Relaxed surfaces of Sr6Ti5O18 (P21/c)

Miller indices refer to the conventional cell with roughly a = 23.2 Å, b = 5.5 Å, c = 5.5 Å, beta = 94.9°. A slab's termination, or an adsorbate's site, needn't be the most stable one. Unless it was free, the lattice is the bulk crystal's, which may come from another functional.

A (021) slab (180 O, 60 Sr and 50 Ti atoms), relaxed in r2SCAN+U with the first 137 atoms held:
290
Lattice="12.3876 0 0 -1.7902 23.0944 0 0 0 29.6685" pbc="T T F"
Ti 5.049 8.153 12.017
O 7.526 15.783 12.04
O 4.911 2.328 12.133
Sr 11.227 6.245 12.106
O 5.707 11.16 12.148
O 1.379 15.53 12.055
Ti 5.03 4.277 12.183
O -0.777 12.695 12.234
Sr 11.198 2.334 12.268
O 5.052 6.233 12.288
Ti 4.989 0.387 12.352
O 3.136 17.635 12.417
Sr 9.378 21.534 12.436
O 8.966 11.173 12.47
Ti 3.159 19.591 12.522
O 6.809 8.338 12.65
O 2.482 12.708 12.556
Sr 9.349 17.623 12.598
O 3.277 21.54 12.571
O 0.662 8.084 12.664
Ti 3.139 15.715 12.688
O 0.687 4.425 12.836
Sr 9.359 13.631 12.791
O 6.864 0.523 12.925
O 6.829 4.187 12.864
O 3.454 13.736 12.919
O 0.613 0.296 12.963
O -1.091 19.731 13.127
O 8.617 6.269 13.218
Sr 2.58 10.287 13.215
O -1.122 15.576 13.241
O 5.057 19.493 13.165
Sr 2.557 6.293 13.341
Ti 8.772 8.202 13.262
O 5.048 15.831 13.271
Ti 8.749 4.326 13.42
Sr 2.532 2.383 13.51
O 8.708 10.2 13.529
O 6.852 21.577 13.521
Ti 8.71 0.435 13.593
O 8.778 2.388 13.665
O 6.922 13.765 13.657
Sr 0.711 21.582 13.676
Sr 0.685 17.671 13.846
Ti 6.881 19.639 13.767
O 10.582 8.133 13.916
O 4.364 8.389 13.946
Ti 6.857 15.763 13.924
O 10.573 4.471 14.021
Sr 0.662 13.677 13.972
O 7.013 17.695 13.968
O 4.333 4.234 14.06
O 4.419 0.574 14.224
O 10.556 0.347 14.261
O -0.212 10.228 14.268
O 8.8 19.777 14.322
Sr 6.271 10.333 14.396
O 2.555 19.539 14.35
Ti 0.103 8.25 14.499
O 8.82 15.627 14.537
O 2.58 15.88 14.522
O -0.035 2.425 14.615
Sr 6.28 6.342 14.588
O 0.76 11.257 14.63
Ti 0.083 4.374 14.665
O 6.664 12.792 14.716
Ti 0.043 0.483 14.834
Sr 6.251 2.431 14.75
O 0.106 6.33 14.77
O 10.578 17.731 14.899
Sr 4.432 21.63 14.918
O 4.019 11.27 14.952
O 9.923 12.804 15.038
Ti 10.6 19.687 15.004
O 8.103 8.181 15.146
O 1.863 8.435 15.132
Sr 4.403 17.719 15.08
O -1.669 21.636 15.053
Ti 10.58 15.811 15.17
O 1.883 4.284 15.346
O 8.128 4.522 15.318
Sr 4.412 13.728 15.273
O 8.054 0.393 15.445
O 1.917 0.62 15.408
O 10.895 13.833 15.401
O 0.11 19.59 15.647
O 6.35 19.827 15.609
O 3.67 6.366 15.7
Ti 3.826 8.299 15.744
Sr 10.021 10.384 15.697
O 6.319 15.673 15.723
Sr 9.998 6.39 15.823
O 0.102 15.928 15.753
Ti 3.802 4.422 15.902
Sr 9.973 2.479 15.992
O 3.761 10.296 16.011
O 1.905 21.674 16.003
Ti 3.764 0.532 16.075
O 3.832 2.484 16.147
O 1.976 13.862 16.139
Ti 1.935 19.736 16.249
Sr 8.152 21.679 16.158
Sr 8.127 17.768 16.328
O 5.635 8.23 16.398
O -0.583 8.485 16.428
Ti 1.911 15.859 16.406
O 11.774 4.331 16.542
O 5.626 4.568 16.503
Sr 8.103 13.774 16.454
O 2.067 17.792 16.45
O 5.61 0.443 16.743
O 11.86 0.671 16.706
O 7.229 10.325 16.75
O 9.997 19.636 16.833
O 3.854 19.874 16.804
Sr 1.324 10.43 16.878
Ti 7.544 8.347 16.981
O 3.874 15.723 17.019
O 10.021 15.977 17.004
O 7.406 2.521 17.097
Ti 7.525 4.471 17.147
Sr 1.334 6.439 17.07
O 8.201 11.354 17.112
Sr 1.305 2.527 17.232
O 1.718 12.888 17.198
Ti 7.484 0.58 17.316
O 7.547 6.427 17.252
O 11.46 11.366 17.435
O 5.631 17.828 17.381
Sr -0.515 21.727 17.4
O 4.977 12.901 17.52
Ti 5.653 19.784 17.486
O 5.772 21.733 17.535
O 3.157 8.278 17.628
O 9.304 8.531 17.614
Sr -0.544 17.816 17.563
Ti 5.634 15.908 17.652
O 11.051 7.7 7.825
O 11.093 4.161 8.017
Sr -0.067 9.658 8.196
O 3.356 20.291 8.171
Sr 0.276 5.949 8.417
Sr 0.195 2.17 8.734
O 8.809 9.18 8.753
O 2.453 15.332 8.77
O 1.844 8.227 8.93
O 4.263 17.443 8.882
Ti 4.538 19.279 8.931
O 4.706 13.591 8.964
O 1.907 4.079 9.112
Ti 4.184 15.462 9.084
O 2.12 0.498 9.331
Ti 10.116 7.88 9.337
O 9.97 9.928 9.277
O 6.338 19.715 9.288
O 3.885 12.489 9.445
O 8.207 0.324 9.461
Ti 10.25 4.138 9.58
Sr 3.575 10.058 9.646
O 6.327 15.555 9.608
O 10.049 2.279 9.663
O 9.641 6.07 9.659
O 1.2 11.05 9.709
Sr 3.84 6.124 9.857
Sr 2.061 21.569 9.928
Ti 9.85 0.25 10.007
Sr 3.77 2.197 9.969
O 8.104 17.641 9.963
Ti 8.055 19.486 10.144
O 8.245 21.449 10.133
O 5.499 7.974 10.213
O 8.617 13.871 10.202
Ti 7.991 15.685 10.242
Sr 2.016 17.444 10.22
O -0.591 8.158 10.281
Sr 1.779 13.442 10.335
O 11.897 0.465 10.357
O 5.588 4.333 10.362
O 5.444 0.258 10.532
O 11.82 4.304 10.507
O 7.71 12.791 10.524
O 1.324 6.2 10.736
Ti 1.316 8.048 10.749
Sr 7.635 10.29 10.699
O 3.964 19.581 10.672
O 10.044 15.897 10.823
O 10.015 19.432 10.761
Ti 1.387 4.176 10.94
O 1.331 10.201 10.918
O 3.907 15.537 10.886
Ti 1.3 0.222 10.957
Sr 7.428 2.222 11.008
Sr 7.462 6.185 10.986
O -0.425 21.379 10.966
O 1.324 2.335 11.145
Sr 5.623 21.613 11.087
O -0.603 13.734 11.189
O -0.262 17.6 11.296
O 3.108 8.128 11.449
Sr 5.55 13.52 11.369
Sr 5.637 17.513 11.375
Ti -0.657 19.55 11.365
O 9.185 4.134 11.543
O 9.269 8.286 11.459
Ti -0.728 15.678 11.506
O 3.144 4.383 11.597
O 1.42 19.632 11.663
O 9.445 0.494 11.801
O 4.688 10.167 11.803
O 3.089 0.285 11.867
Sr 11.197 10.171 11.892
O 7.478 19.436 11.865
O 3.174 4.581 17.78
Sr -0.518 13.876 17.781
O 3.081 0.453 17.925
O 9.324 0.692 17.875
O 5.994 13.898 17.862
O 9.279 4.393 17.954
O 7.541 19.673 18.066
O 1.488 19.919 18.109
Ti 11.389 8.393 18.155
O 1.417 15.783 18.206
O 7.572 15.943 18.218
Ti 11.351 4.52 18.304
O 10.971 6.451 18.347
Sr 5.128 10.526 18.316
Sr 5.064 6.52 18.4
Sr 4.998 2.659 18.46
O 11.22 10.337 18.473
O 9.411 21.738 18.504
Sr 3.19 21.722 18.586
Ti 11.158 0.722 18.702
O 11.13 2.634 18.679
Sr 3.222 17.842 18.691
Ti 9.282 19.902 18.733
O 0.62 8.216 18.843
O 6.773 8.541 18.79
O 9.358 13.867 18.753
O 6.701 4.426 18.946
O 0.648 4.569 18.922
Ti 9.362 16.016 18.922
O 9.359 17.869 18.944
Sr 3.052 13.765 18.975
O 6.886 0.782 19.212
O 2.988 11.309 19.171
O -1.133 19.773 19.169
O 0.668 0.493 19.329
O 5.075 19.709 19.283
Ti 2.665 8.405 19.411
O 2.056 10.231 19.424
Sr 8.839 10.563 19.353
O -1.115 15.912 19.382
O 5.171 16.095 19.451
O 2.512 2.535 19.589
Ti 2.69 4.634 19.564
O 2.511 6.453 19.649
Sr 8.71 6.583 19.555
Ti 2.565 0.713 19.651
Sr 8.769 2.607 19.757
Sr 6.833 17.93 19.811
O 9.453 12.993 19.95
Sr 6.791 21.849 19.948
Sr 7.106 13.968 20.021
O 1.042 17.996 20.019
O 0.701 21.762 20.03
O 4.313 8.525 20.071
Ti 0.423 19.909 20.119
O 4.344 4.488 20.244
O 6.765 11.557 20.24
O 10.417 0.449 20.334
Ti 0.553 16.182 20.339
O 4.357 0.573 20.375
O 0.701 14.139 20.383
Ti 6.46 8.541 20.593
O 8.77 20.004 20.557
O 6.297 6.57 20.716
O 5.948 10.443 20.711
O 8.837 15.833 20.737
Ti 6.502 4.66 20.763
Ti 6.107 0.917 20.92
O 1.861 14.882 20.915
O 8.25 4.681 21.036
O 8.179 8.686 20.953
Sr 10.48 21.876 20.954
O 6.42 2.711 21.193
Sr 10.376 18.102 21.266
Sr 10.739 14.383 21.457
O -0.438 19.896 21.666
O 5.25 22.756 21.661
O -0.389 16.356 21.844

A (31-2) slab (180 O, 60 Sr and 50 Ti atoms), relaxed in r2SCAN+U with the first 149 atoms held:
290
Lattice="12.4197 0 0 -3.4024 23.7559 0 0 0 30.1544" pbc="T T F"
O 4.313 1.444 12.083
O 10.58 1.438 12.056
O 6.332 3.345 12.133
Ti 9.938 9.331 12.089
O 7.98 14.003 12.125
Ti 7.73 17.072 12.051
Sr -0.015 3.367 12.223
O 1.876 5.52 12.321
O 8.03 5.526 12.349
O 10.058 7.42 12.396
Ti -0.957 21.14 12.354
Sr 3.718 7.471 12.524
O 1.4 11.479 12.513
Sr 1.558 15.045 12.542
O -0.69 9.615 12.58
O 5.575 9.609 12.553
Ti 6.188 1.47 12.671
Sr 7.416 11.651 12.799
O 7.575 15.218 12.828
O 3.399 17.088 12.788
O 9.664 17.081 12.761
Sr 5.256 19.226 12.817
O -1.084 19.277 12.945
Ti 9.932 5.556 12.987
O 0.945 21.17 12.993
O 7.099 21.177 13.02
Sr 8.989 23.329 13.118
O 0.994 12.694 13.216
O 2.643 23.352 13.209
O 1.797 1.503 13.285
O 8.064 1.496 13.258
Ti 1.245 9.624 13.29
Ti -0.964 17.366 13.252
Sr 3.708 3.661 13.426
O 9.762 3.673 13.477
O -0.642 5.571 13.537
O 5.522 5.576 13.559
Ti 2.768 21.434 13.556
Sr 7.446 7.764 13.725
O 1.049 7.751 13.75
O -1.639 14.405 13.774
Sr 5.22 15.346 13.774
O -0.619 15.452 13.787
Ti 9.91 1.764 13.874
O 3.082 9.667 13.862
O 9.282 9.668 13.867
O 0.916 17.617 13.886
O 7.136 17.616 13.881
O 4.617 11.832 13.96
Sr -1.222 11.938 13.973
O 5.637 12.879 13.974
O 2.949 19.534 13.998
Sr 8.972 19.521 14.023
Ti 1.23 5.851 14.192
O -1.524 21.708 14.189
O 4.64 21.713 14.211
Sr 0.29 23.623 14.322
O 6.656 23.611 14.271
O 5.604 2.026 14.462
O 11.757 2.032 14.49
O 1.355 3.933 14.539
Ti 4.962 9.919 14.496
O 3.004 14.591 14.532
Ti 2.753 17.66 14.458
Sr 7.429 3.955 14.629
O 9.319 6.108 14.728
O 3.053 6.114 14.755
O 5.082 8.008 14.803
Ti 6.486 21.728 14.761
Sr 11.161 8.059 14.931
O 8.843 12.067 14.92
Sr 9.001 15.633 14.949
O 0.599 10.197 14.96
O 6.754 10.203 14.986
Ti 1.212 2.058 15.077
Sr 2.44 12.239 15.206
O 2.598 15.806 15.234
O -1.577 17.676 15.195
O 4.688 17.669 15.168
Sr 0.28 19.814 15.223
Ti 4.955 6.145 15.394
O 6.36 19.865 15.351
O 2.122 21.765 15.426
O 8.388 21.758 15.399
Sr 7.415 0.161 15.525
O 1.069 0.184 15.615
O 8.437 13.282 15.623
O 3.087 2.084 15.665
O 9.24 2.091 15.692
Ti 8.688 10.212 15.697
Ti 6.48 17.954 15.659
Sr 11.152 4.249 15.832
O 4.785 4.261 15.884
O 6.801 6.159 15.944
O 0.546 6.165 15.966
Ti -2.208 22.022 15.962
Sr 2.469 8.352 16.131
O 8.492 8.339 16.157
O 5.805 14.994 16.181
Sr 0.243 15.934 16.181
O 6.824 16.04 16.194
Ti 4.934 2.352 16.281
O 4.305 10.256 16.274
O 10.526 10.255 16.269
O 2.159 18.204 16.287
O 8.359 18.206 16.293
O -0.359 12.42 16.367
Sr 6.222 12.526 16.38
O 0.66 13.467 16.381
O -2.027 20.122 16.404
Sr 3.995 20.109 16.43
Ti 8.673 6.439 16.599
O -0.337 22.302 16.618
O 5.919 22.296 16.596
O 5.082 0.444 16.677
Sr 11.135 0.455 16.729
O 0.627 2.614 16.869
O 6.78 2.621 16.897
O 8.799 4.521 16.946
Ti -0.015 10.507 16.902
O -1.973 15.179 16.939
Ti -2.223 18.249 16.864
Sr 2.452 4.544 17.036
O 4.343 6.696 17.135
O 10.496 6.703 17.162
O 0.105 8.596 17.21
Ti 1.51 22.316 17.167
Sr 6.185 8.647 17.338
O 3.867 12.655 17.327
O 1.777 10.791 17.393
O 8.042 10.785 17.366
Sr 4.025 16.221 17.355
Ti 8.655 2.646 17.484
Sr 9.883 12.827 17.612
O 10.041 16.394 17.641
O -0.289 18.257 17.575
O 5.866 18.264 17.601
Sr 7.723 20.402 17.63
Ti -0.021 6.733 17.8
O 1.383 20.453 17.758
O 3.412 22.346 17.806
O -2.854 22.353 17.833
Sr 2.439 0.749 17.932
O 8.512 0.772 18.022
O 3.461 13.87 18.029
O 4.263 2.679 18.099
O 10.53 2.672 18.071
Ti 3.712 10.8 18.103
Ti 1.503 18.542 18.065
O 9.987 9.259 7.561
Ti 7.04 3.815 7.908
O 5.437 4.408 7.862
O -1.332 10.148 8.012
O 6.914 2.027 8.147
O 10.777 6.35 8.588
Ti -1.133 8.273 8.592
O 0.648 8.371 9.006
Sr 5.029 6.646 9.062
Sr 8.72 11.089 9.106
Ti 7.585 0.53 9.247
O 6.837 8.327 9.158
O 3.964 22.551 9.234
O 7.74 4.613 9.305
O 8.804 13.384 9.398
O 11.006 2.932 9.484
Ti 11.288 4.731 9.492
O 2.301 10.585 9.475
O 8.736 20.446 9.495
O 2.298 20.469 9.492
O 3.261 0.636 9.75
O 9.246 0.931 9.737
Sr -2.184 22.316 9.741
O 2.702 6.625 9.768
Ti 2.433 8.876 9.762
Sr 4.756 2.605 9.883
O 6.312 10.898 9.961
O 0.545 4.948 10.063
Sr 6.854 14.548 10.066
Ti 3.935 20.527 10.095
Sr 8.652 6.961 10.185
O 10.644 8.654 10.218
O 4.282 8.782 10.18
Sr -0.006 10.821 10.342
Ti 11.159 0.96 10.378
O 2.388 16.458 10.404
O 8.498 16.451 10.507
Sr -2.325 18.55 10.546
O 5.908 20.783 10.538
O 3.986 18.734 10.638
O -0.481 20.682 10.608
O 7.781 22.937 10.592
O 6.666 0.999 10.746
O 0.565 1.109 10.711
Ti 2.429 5.036 10.657
Ti 6.23 9.09 10.682
O 6.116 12.129 10.718
Sr 1.435 22.502 10.661
O 2.504 3.167 10.909
O 4.474 4.965 10.93
Ti 7.742 20.704 10.946
Ti 3.955 16.849 11.02
Sr 8.71 3.091 11.134
O 10.437 5.045 11.074
Sr 10.109 14.71 11.185
O 4.475 14.844 11.233
Sr 1.338 18.768 11.234
Ti 2.498 1.121 11.333
O 6.15 7.057 11.32
Sr -0.008 7.185 11.448
O 8.131 9.209 11.396
O 9.827 11.221 11.371
O 3.468 13.86 11.426
O 1.785 8.929 11.481
Sr 3.864 11.409 11.451
O -1.558 12.257 11.506
O 5.915 16.895 11.459
O -0.44 17.037 11.491
O 7.925 18.971 11.666
O 3.493 21.233 11.766
Ti 6.157 5.288 11.92
O -2.833 21.212 11.887
O -0.877 23.072 11.9
Sr 5.427 22.867 11.969
O 1.801 6.772 18.227
O -0.115 4.821 18.251
O 8.17 6.721 18.326
Ti 5.169 22.652 18.445
O 3.52 8.97 18.453
O 7.503 13.772 18.458
Sr 6.267 5.041 18.561
Sr 9.995 8.781 18.558
O -0.677 10.858 18.613
O 0.546 15.606 18.646
O 5.638 11.06 18.702
Sr 7.554 16.527 18.722
O 1.612 16.616 18.735
O 3.308 18.601 18.742
O 9.651 18.945 18.664
Sr -0.963 20.706 18.73
O 5.315 20.688 18.743
Ti -0.008 2.95 18.922
Sr 1.332 13.189 18.965
O 1.03 22.811 19.067
O 7.093 22.843 19.15
Sr 6.275 1.278 19.235
Sr 9.955 5.068 19.233
Ti 3.726 7.116 19.19
Ti 7.435 11.033 19.154
O -0.078 0.948 19.271
O 8.201 3.126 19.258
O 3.57 5.049 19.439
O 5.333 15.718 19.427
Ti 5.208 18.844 19.419
O 1.787 3.071 19.473
O -0.615 7.224 19.534
O 5.456 7.197 19.458
Ti 8.987 22.826 19.503
Sr 1.312 9.231 19.585
O 2.995 11.478 19.634
Ti 3.83 3.247 19.816
O 7.949 9.555 19.773
O 7.49 13.197 19.769
Sr -0.962 17.089 19.848
O 8.691 12.362 19.898
O 0.851 19.169 19.934
O 7.162 19.08 19.968
Sr 2.836 20.992 19.969
Sr 9.895 1.492 20.105
Sr 4.552 13.382 20.133
O -1.507 22.905 20.073
O 5.173 16.949 20.173
O 4.604 22.954 20.23
O 5.463 3.335 20.394
O 11.527 3.458 20.422
Sr 1.2 5.521 20.396
Ti 9.011 19.029 20.394
O 8.742 21.233 20.456
O 2.652 7.448 20.636
Ti 0.163 23.146 20.644
O 3.844 1.155 20.652
O 2.649 14.568 20.728
O 9.135 17.303 20.672
Sr 2.747 16.938 21.007
O 4.569 19.491 20.985
Sr 6.325 21.229 21.008
O -1.583 19.484 21.105
O 0.7 21.484 21.531
Ti 0.196 19.603 21.552
O 0.363 17.703 22.139
O 1.453 18.594 22.605

A (21-1) slab (108 O, 36 Sr and 30 Ti atoms), relaxed in r2SCAN+U with the first 78 atoms held:
174
Lattice="7.8448 0 0 -1.4474 23.9546 0 0 0 28.772" pbc="T T F"
Sr 1.947 3.459 11.986
Sr 5.871 3.459 11.985
O 6.516 19.347 12.069
O 3.908 12.683 12.218
O 5.861 9.503 12.329
Ti 0.012 9.606 12.349
Ti 3.939 9.605 12.346
O 1.885 9.747 12.259
O 2.347 19.413 12.305
O 3.852 1.468 12.527
O 0.02 1.688 12.466
Ti 2.412 17.504 12.644
Ti 6.33 17.505 12.648
O 0.077 7.698 12.688
O 0.54 17.363 12.735
O 4.408 17.608 12.665
O 6.361 14.427 12.776
O 3.753 7.764 12.925
Sr 0.477 23.652 13.008
Sr 4.398 23.652 13.008
O 2.759 15.579 13.132
O 1.92 5.732 13.331
O 5.841 5.983 13.343
Ti -0.001 5.864 13.37
Ti 3.918 5.864 13.373
O 1.709 14.622 13.475
O 6.283 15.685 13.515
O 2.493 21.895 13.517
Sr 1.981 12.132 13.646
O 6.337 21.666 13.583
O 4 3.949 13.749
Sr 5.856 12.145 13.691
O -0.153 4.011 13.97
Sr 0.453 19.876 14.04
Sr 4.38 19.874 14.035
O 3.881 10.262 14.106
O -0.04 10.031 14.226
O 5.85 1.982 14.373
Ti -0.034 2.104 14.386
Ti 3.888 2.104 14.386
O 1.927 2.226 14.399
O 6.369 18.131 14.546
Sr 1.949 8.288 14.737
Sr 5.877 8.287 14.732
O 2.449 17.901 14.666
O 0.086 0.197 14.802
O 3.777 0.259 15.023
Sr 0.473 16.018 15.081
Sr 4.348 16.03 15.126
O -0.007 6.497 15.189
O 3.837 6.268 15.255
O 0.047 12.477 15.257
O 4.62 13.541 15.297
O 0.489 22.18 15.429
Ti 2.411 22.298 15.399
Ti 6.331 22.299 15.402
O 4.409 22.431 15.441
O 3.57 12.584 15.64
Sr 1.931 4.511 15.764
Sr 5.853 4.511 15.764
O 2.576 20.399 15.847
O 5.79 10.799 16.037
O -0.031 13.736 15.996
O 1.921 10.555 16.107
Ti -0.001 10.657 16.124
Ti 3.918 10.658 16.128
O 6.252 20.465 16.084
O 3.925 2.74 16.245
O -0.087 2.52 16.306
Ti 2.391 18.557 16.426
Ti 6.317 18.556 16.423
O 0.469 18.66 16.443
O 3.983 8.75 16.467
O 4.445 18.416 16.513
O 2.421 15.479 16.554
O -0.186 8.816 16.703
Sr 1.906 0.749 16.787
Sr 5.83 0.749 16.786
O -0.032 9.684 6.992
O 0.011 10.594 7.992
O 3.949 10.512 8.369
Ti 0.035 8.533 8.642
O 1.933 8.608 8.601
O 5.876 8.597 8.605
Ti 4.008 8.771 8.663
O 7.811 0.171 8.85
O 3.898 6.648 9.017
O -0.025 6.732 9.161
Sr 0.34 22.618 9.453
Sr 4.573 22.618 9.459
O 1.909 4.836 9.632
O 5.85 4.808 9.579
Ti 0.025 4.833 9.705
Ti 3.966 4.962 9.659
Sr 5.958 11.341 9.722
Sr 2.011 10.834 9.84
O 2.429 20.5 9.806
O 6.381 20.791 9.751
O -0.021 2.952 9.972
O 6.148 13.738 10.019
O 3.874 2.939 10.195
Ti -0.027 1.132 10.366
O -0.018 9.257 10.393
O 3.867 8.975 10.51
Sr 0.53 18.852 10.464
Sr 4.375 18.872 10.454
O 1.992 0.916 10.558
O 5.805 0.979 10.595
Ti 3.892 1.203 10.716
O 2.471 17.124 10.792
O 2.49 23.069 10.771
Sr 1.986 7.206 10.863
Sr 5.899 7.251 10.876
O 6.365 16.882 10.903
Sr 0.19 14.896 11.15
Sr 4.533 15.011 11.225
O 0.842 12.446 11.349
O 6.327 23.11 11.274
O 3.927 5.428 11.435
O 4.004 11.465 11.43
O -0.07 5.225 11.481
Ti 2.439 21.247 11.511
O 4.4 21.154 11.644
Ti 6.374 21.262 11.604
O 0.504 21.322 11.65
O -0.248 11.634 11.873
O 6.577 16.529 16.899
O 5.825 6.841 17.122
O 1.929 7.009 17.128
Ti -0.044 6.901 17.168
Ti 3.891 6.916 17.261
O 2.326 16.698 17.342
O 2.402 22.735 17.337
O 6.399 22.937 17.291
O 5.487 15.716 17.423
O 0.003 5.053 17.498
Sr 1.796 13.151 17.547
Sr 6.14 13.267 17.622
O -0.035 11.281 17.869
Sr 0.43 20.911 17.896
Sr 4.344 20.957 17.909
O 3.84 5.094 18.002
O 3.858 11.038 17.98
Ti 3.885 3.006 18.056
O 1.972 3.229 18.177
O 5.785 3.292 18.214
Sr 1.954 9.291 18.318
Sr 5.8 9.311 18.308
O 2.462 19.187 18.262
Ti -0.041 3.076 18.406
O 6.347 18.906 18.379
O 3.903 1.269 18.577
O -0.046 1.256 18.8
O 0.181 14.424 18.753
Sr 4.318 17.329 18.932
O -0.051 7.372 19.021
O 3.901 7.663 18.966
Sr 0.371 16.822 19.05
Ti 2.363 23.201 19.113
O 4.421 23.327 19.14
Ti 6.305 23.33 19.067
O 0.479 23.354 19.193
Sr 1.756 5.545 19.313
Sr 5.99 5.545 19.319
O 6.354 21.431 19.611
O 2.431 21.514 19.755
O -0.034 4.037 19.922
Ti 2.322 19.392 20.109
Ti 6.295 19.63 20.13
O 0.454 19.566 20.167
O 4.396 19.554 20.171
O 2.381 17.651 20.403
O 6.318 17.569 20.78
O 6.362 18.478 21.78

A (11-1) slab (108 O, 36 Sr and 30 Ti atoms), relaxed in r2SCAN+U with the first 64 atoms held:
174
Lattice="7.8448 0 0 2.492 23.2122 0 0 0 27.0739" pbc="T T F"
Sr 1.965 2.15 11.388
Sr 5.886 2.151 11.389
O 7.791 0.098 11.599
O 3.959 0.325 11.575
Sr 4.432 21.485 11.786
Sr 8.356 21.485 11.785
O 6.37 19.431 12.029
O 2.527 19.669 12.002
O 7.926 10.093 12.186
Sr 4.414 17.59 12.184
Sr 8.331 17.591 12.189
O 4.654 11.136 12.398
O 6.403 15.787 12.404
O 2.483 15.541 12.485
O 3.604 10.136 12.581
Sr 4.382 13.62 12.635
Sr 8.352 13.615 12.588
O 1.955 8.058 12.712
Ti 3.952 8.157 12.749
Ti 7.878 8.156 12.745
O 5.824 8.31 12.682
O 4.017 6.219 12.773
O 7.692 6.245 13.017
O 5.86 4.174 13.087
Ti 3.938 4.298 13.147
Ti 7.858 4.298 13.15
O 1.935 4.42 13.139
O 7.847 11.214 13.12
O 7.939 2.347 13.209
O 3.786 2.372 13.437
O 1.944 0.304 13.504
Ti 3.905 0.423 13.537
Ti 7.828 0.423 13.537
O 5.866 0.541 13.569
O 6.517 21.686 13.637
O 8.368 19.638 13.935
Ti 2.445 19.76 13.924
Ti 6.365 19.76 13.927
O 2.364 21.711 13.865
O 2.455 12.844 13.954
O 4.443 19.884 13.987
O 2.61 17.813 14.057
Ti 2.425 15.902 14.329
Ti 6.351 15.901 14.325
O 6.286 17.839 14.301
Sr 5.921 10.438 14.439
O 4.479 15.748 14.392
O 8.347 16 14.362
Sr 1.951 10.443 14.486
O 6.699 13.922 14.493
O 7.82 8.517 14.589
O 3.9 8.271 14.67
O 5.649 12.922 14.676
Sr 1.971 6.467 14.885
Sr 5.889 6.468 14.89
O 2.377 13.965 14.888
O 3.932 4.627 15.045
O 7.776 4.389 15.072
Sr 1.947 2.573 15.289
Sr 5.871 2.573 15.288
O 3.852 0.521 15.499
O 7.864 0.748 15.474
Sr 4.416 21.907 15.684
Sr 8.338 21.908 15.685
O 6.389 22.626 7.757
O 2.473 18.89 8.112
O 6.41 19.15 8.11
Sr 4.607 21.043 8.125
Sr 8.199 21.05 8.121
O 3.63 9.609 8.389
O 7.641 9.644 8.547
O 8.466 10.825 8.501
O 2.463 15.405 8.494
Sr 4.443 17.193 8.478
Sr 8.411 17.201 8.476
O 6.422 15.056 8.569
O 1.871 7.734 8.799
O 5.818 7.801 8.82
Sr 8.49 13.21 8.783
Ti 4.008 7.763 8.926
Ti 7.922 7.756 8.918
Sr 4.627 13.2 8.912
O 7.757 5.793 8.959
O 4.17 10.814 8.995
O 3.874 5.814 9.108
O 1.89 3.875 9.247
O 3.877 1.972 9.302
O 5.827 3.867 9.319
Ti 3.902 0.153 9.405
Ti 3.982 3.924 9.359
Ti 7.908 3.988 9.353
O 2.508 21.254 9.495
O 7.8 1.929 9.552
O 4.377 23.117 9.611
O 8.42 23.078 9.565
Ti 7.824 0.133 9.772
Ti 2.476 19.359 9.919
O 6.606 12.405 10.018
O 4.43 19.223 10.037
Ti 6.406 19.347 10.025
O 6.362 21.202 9.98
O 8.377 19.363 10.063
O 6.516 17.335 10.161
Sr 2.095 10.037 10.355
Ti 2.506 15.489 10.362
O 4.432 15.538 10.429
Ti 6.45 15.457 10.394
O 2.378 17.389 10.387
Sr 5.994 9.99 10.51
O 2.82 13.465 10.523
O 8.393 15.264 10.474
O 3.907 8.083 10.709
O 7.822 7.889 10.763
O 1.766 12.482 10.775
Sr 2.009 6.064 10.912
Sr 5.911 6.057 10.903
O 6.206 13.484 10.928
O 3.851 3.979 11.184
O 7.854 4.194 11.169
O 2.448 19.864 15.904
O 6.452 20.079 15.89
O 4.097 10.574 16.146
Sr 4.392 18.001 16.171
Sr 8.294 17.994 16.162
O 8.537 11.576 16.299
O 2.48 16.169 16.31
O 6.396 15.975 16.365
O 5.871 8.52 16.645
O 1.91 8.794 16.599
O 7.483 10.593 16.551
Sr 4.309 14.068 16.564
O 7.925 6.669 16.687
Ti 3.853 8.601 16.68
Ti 7.797 8.569 16.712
Sr 8.208 14.021 16.719
O 3.787 6.723 16.913
O 1.926 4.695 17.011
Ti 3.897 4.711 17.049
O 5.873 4.835 17.037
O 3.941 2.856 17.094
O 3.697 11.653 17.056
Ti 7.826 4.699 17.155
Ti 7.832 0.713 17.302
O 5.926 0.941 17.463
O 1.883 0.98 17.509
O 2.503 22.129 17.522
O 7.794 2.804 17.579
Ti 3.909 0.692 17.669
Ti 2.394 20.07 17.721
Ti 6.32 20.134 17.715
O 4.476 20.191 17.755
O 8.413 20.183 17.827
O 6.426 22.086 17.772
O 6.428 18.244 17.966
O 6.133 13.244 18.079
Ti 6.295 16.295 18.148
O 2.546 18.265 18.115
Sr 5.676 10.858 18.162
Ti 2.381 16.302 18.156
Sr 1.813 10.848 18.291
O 4.484 16.257 18.254
O 8.432 16.324 18.275
O 3.88 9.002 18.505
O 2.662 14.414 18.527
Sr 1.892 6.857 18.598
Sr 5.86 6.865 18.596
O 7.84 8.653 18.58
O 1.836 13.233 18.573
O 6.673 14.449 18.685
Sr 5.695 3.015 18.949
Sr 2.104 3.008 18.952
O 3.893 4.908 18.964
O 7.829 5.168 18.962
O 3.913 1.432 19.317
